Relaxed structures: R-3m CuAlO2(01-12) on F-43m InP(110)

3 cells of CuAlO2(01-12) on 2 of InP(110), with [01-1-1] along [001]; the film is strained by +0.1% and −2.1% in the plane and +0.6% along its normal. The learned potential PET-MAD placed the film on the substrate, for up to three pairs of terminations. DFT then relaxed up to 6 Å on each side of the interface, with the rest of the substrate held and the rest of the film rigid, and the same atoms of each slab alone.

The interface (24 Al, 24 Cu, 22 In, 48 O and 22 P atoms), relaxed in r2SCAN+rVV10:
140
Lattice="0 5.886 0 -8.3241 0 0 0 0 53.76" pbc="T T F"
P -6.245 4.235 6.607
P -2.083 4.235 6.607
In -4.165 5.468 7.268
In -0.003 5.468 7.268
In -6.24 2.93 8.828
In -2.079 2.93 8.828
P -8.322 1.466 8.928
P -4.16 1.466 8.928
P -6.242 4.383 10.961
P -2.08 4.383 10.961
In -8.322 5.865 11.021
In -4.16 5.865 11.021
P -4.162 1.472 13.068
P 0 1.472 13.068
In -6.243 2.943 13.068
In -2.081 2.943 13.068
In -4.162 0 15.149
In 0 0 15.149
P -6.243 4.415 15.149
P -2.081 4.415 15.149
P -4.162 1.472 17.23
P 0 1.472 17.23
In -6.243 2.943 17.23
In -2.081 2.943 17.23
In -4.162 0 19.311
In 0 0 19.311
P -6.243 4.415 19.311
P -2.081 4.415 19.311
P -4.162 1.472 21.392
P 0 1.472 21.392
In -6.243 2.943 21.392
In -2.081 2.943 21.392
P -6.242 4.391 23.476
P -2.081 4.413 23.472
In -8.316 5.871 23.458
In -4.169 5.873 23.46
P -4.148 1.472 25.541
P -0.013 1.475 25.535
In -6.242 2.937 25.588
In -2.081 2.957 25.565
In -4.116 5.692 27.43
In -0.043 5.699 27.425
P -6.246 4.311 27.71
P -2.076 4.172 27.8
O -3.483 1.092 29.405
O -0.636 1.093 29.402
O -6.221 1.084 29.528
Al -2.06 2.175 29.958
Cu -6.221 5.129 30.039
Al -7.583 2.081 30.135
Al -4.858 2.078 30.14
Cu -3.431 5.167 30.108
Cu -0.686 5.169 30.112
O -0.641 3.313 30.548
O -6.22 3.303 30.637
O -3.478 3.312 30.551
O -2.059 1.676 31.848
O -7.62 1.656 31.949
O -4.823 1.655 31.951
Al -3.438 2.83 32.416
Al -0.68 2.83 32.415
Cu -7.61 5.752 32.42
Cu -4.833 5.75 32.421
Cu -2.059 5.777 32.389
Al -6.221 2.833 32.452
O -2.059 3.993 32.936
O -7.615 3.981 32.961
O -4.827 3.981 32.961
O -6.221 2.352 34.288
O -3.438 2.351 34.274
O -0.68 2.351 34.273
Cu -6.221 0.569 34.801
Cu -3.447 0.569 34.801
Cu -0.672 0.569 34.801
Al -7.608 3.512 34.801
Al -4.834 3.512 34.801
Al -2.059 3.512 34.801
O -6.221 4.669 35.325
O -3.446 4.669 35.325
O -0.672 4.669 35.325
O -7.609 3.038 36.65
O -4.834 3.038 36.65
O -2.059 3.038 36.65
Cu -7.609 1.252 37.174
Cu -4.834 1.252 37.174
Cu -2.059 1.252 37.174
Al -6.221 4.196 37.174
Al -3.446 4.196 37.174
Al -0.672 4.196 37.174
O -7.609 5.353 37.698
O -4.834 5.353 37.698
O -2.059 5.353 37.698
O -6.221 3.722 39.023
O -3.446 3.722 39.023
O -0.672 3.722 39.023
Cu -6.221 1.936 39.546
Cu -3.447 1.936 39.546
Cu -0.672 1.936 39.546
Al -7.608 4.879 39.546
Al -4.834 4.879 39.546
Al -2.059 4.879 39.546
O -6.221 0.15 40.07
O -3.446 0.15 40.07
O -0.672 0.15 40.07
O -7.609 4.406 41.395
O -4.834 4.406 41.395
O -2.059 4.406 41.395
Cu -7.609 2.62 41.919
Cu -4.834 2.62 41.919
Cu -2.059 2.62 41.919
Al -6.221 5.563 41.919
Al -3.446 5.563 41.919
Al -0.672 5.563 41.919
O -7.609 0.834 42.434
O -4.834 0.834 42.434
O -2.06 0.834 42.434
O -6.221 5.108 43.786
O -3.446 5.108 43.786
O -0.672 5.108 43.786
Al -7.609 0.37 44.295
Al -4.834 0.37 44.295
Al -2.059 0.37 44.295
Cu -6.22 3.332 44.27
Cu -3.445 3.332 44.27
Cu -0.67 3.332 44.27
O -6.221 1.544 44.746
O -3.447 1.544 44.746
O -0.672 1.544 44.746
O -7.608 5.88 46.24
O -4.834 5.88 46.24
O -2.059 5.88 46.24
Al -6.221 1.284 46.583
Al -3.446 1.284 46.583
Al -0.671 1.284 46.583
Cu -7.608 4.057 46.67
Cu -4.833 4.057 46.67
Cu -2.059 4.057 46.67
O -7.609 2.271 47.158
O -4.834 2.271 47.158
O -2.059 2.271 47.158

The strained slab of R-3m CuAlO2(01-12) alone (24 Al, 24 Cu and 48 O atoms), relaxed in r2SCAN+rVV10:
96
Lattice="0 5.886 0 -8.3241 0 0 0 0 30.72" pbc="T T F"
O -6.221 0.942 6.563
O -3.447 0.942 6.563
O -0.672 0.942 6.563
Al -7.609 1.924 7.142
Al -4.834 1.924 7.142
Al -2.059 1.924 7.142
Cu -6.221 5.048 7.071
Cu -3.446 5.048 7.071
Cu -0.672 5.048 7.071
O -6.221 3.221 7.484
O -3.446 3.22 7.484
O -0.672 3.221 7.484
O -7.609 1.662 8.97
O -4.834 1.662 8.97
O -2.059 1.662 8.97
Al -6.221 2.835 9.423
Al -3.446 2.835 9.423
Al -0.672 2.835 9.423
Cu -7.608 5.761 9.455
Cu -4.834 5.761 9.455
Cu -2.059 5.761 9.455
O -7.609 3.981 9.933
O -4.834 3.981 9.933
O -2.059 3.981 9.933
O -6.221 2.366 11.282
O -3.446 2.366 11.282
O -0.672 2.366 11.282
Cu -6.221 0.579 11.801
Cu -3.447 0.579 11.801
Cu -0.672 0.579 11.801
Al -7.609 3.522 11.801
Al -4.834 3.522 11.801
Al -2.059 3.522 11.801
O -6.221 4.679 12.325
O -3.447 4.679 12.325
O -0.672 4.679 12.325
O -7.609 3.049 13.65
O -4.834 3.049 13.65
O -2.059 3.049 13.65
Cu -7.609 1.263 14.174
Cu -4.834 1.263 14.174
Cu -2.059 1.263 14.174
Al -6.221 4.206 14.174
Al -3.446 4.206 14.174
Al -0.672 4.206 14.174
O -7.609 5.363 14.698
O -4.834 5.363 14.698
O -2.059 5.363 14.698
O -6.221 3.732 16.023
O -3.447 3.732 16.023
O -0.672 3.732 16.023
Cu -6.221 1.946 16.547
Cu -3.447 1.946 16.547
Cu -0.672 1.946 16.547
Al -7.609 4.889 16.547
Al -4.834 4.889 16.547
Al -2.059 4.889 16.547
O -6.221 0.161 17.071
O -3.447 0.161 17.071
O -0.672 0.161 17.071
O -7.609 4.416 18.396
O -4.834 4.416 18.396
O -2.059 4.416 18.396
Cu -7.609 2.63 18.92
Cu -4.834 2.63 18.92
Cu -2.059 2.63 18.92
Al -6.221 5.573 18.92
Al -3.446 5.573 18.92
Al -0.672 5.573 18.92
O -7.609 0.844 19.434
O -4.834 0.844 19.434
O -2.06 0.844 19.434
O -6.221 5.119 20.786
O -3.447 5.119 20.786
O -0.672 5.119 20.786
Al -7.609 0.381 21.296
Al -4.834 0.381 21.296
Al -2.06 0.381 21.296
Cu -6.22 3.342 21.27
Cu -3.445 3.342 21.27
Cu -0.67 3.342 21.27
O -6.221 1.554 21.746
O -3.447 1.554 21.746
O -0.672 1.554 21.746
O -7.608 0.004 23.24
O -4.834 0.004 23.24
O -2.059 0.004 23.24
Al -6.221 1.294 23.584
Al -3.446 1.294 23.584
Al -0.672 1.294 23.584
Cu -7.608 4.067 23.671
Cu -4.833 4.067 23.671
Cu -2.059 4.067 23.671
O -7.609 2.281 24.158
O -4.834 2.281 24.158
O -2.059 2.281 24.158
